Relaxed structures from a DFT study of a free-standing (110) film of 5 cation layers cut from cubic (fluorite, Fm-3m) CeO2; bare

They can include metastable forms, forms that only their symmetry keeps from distorting, and reference structures, such as a clean host or a free molecule. Many lattices were held, and may come from another functional. Learned potentials proposed many of the starting structures, and made any amorphous part.

A film (10 Ce and 20 O atoms), relaxed in r2SCAN+rVV10:
30
Lattice="5.4268 0 0 0 7.6747 0 0 0 21.6" pbc="T T F"
O 1.29 1.921 6.997
O 4.146 1.917 6.996
O 1.29 5.753 6.997
O 4.146 5.759 6.996
Ce 0.002 0 7.117
Ce 0.005 3.837 7.117
Ce 2.717 1.919 8.805
Ce 2.717 5.756 8.805
O 1.352 0 8.875
O 4.08 0 8.878
O 1.352 3.837 8.878
O 4.081 3.838 8.875
Ce 0.003 0 10.8
O 1.355 1.917 10.8
O 4.078 1.92 10.8
Ce 0.003 3.837 10.8
O 1.355 5.757 10.8
O 4.078 5.755 10.8
O 1.352 0 12.725
O 4.08 0 12.722
O 1.352 3.837 12.722
O 4.08 3.838 12.725
Ce 2.716 1.919 12.796
Ce 2.716 5.756 12.796
Ce 0.002 0.001 14.483
Ce 0.003 3.839 14.483
O 1.288 1.92 14.604
O 4.144 1.917 14.604
O 1.288 5.753 14.604
O 4.144 5.759 14.604
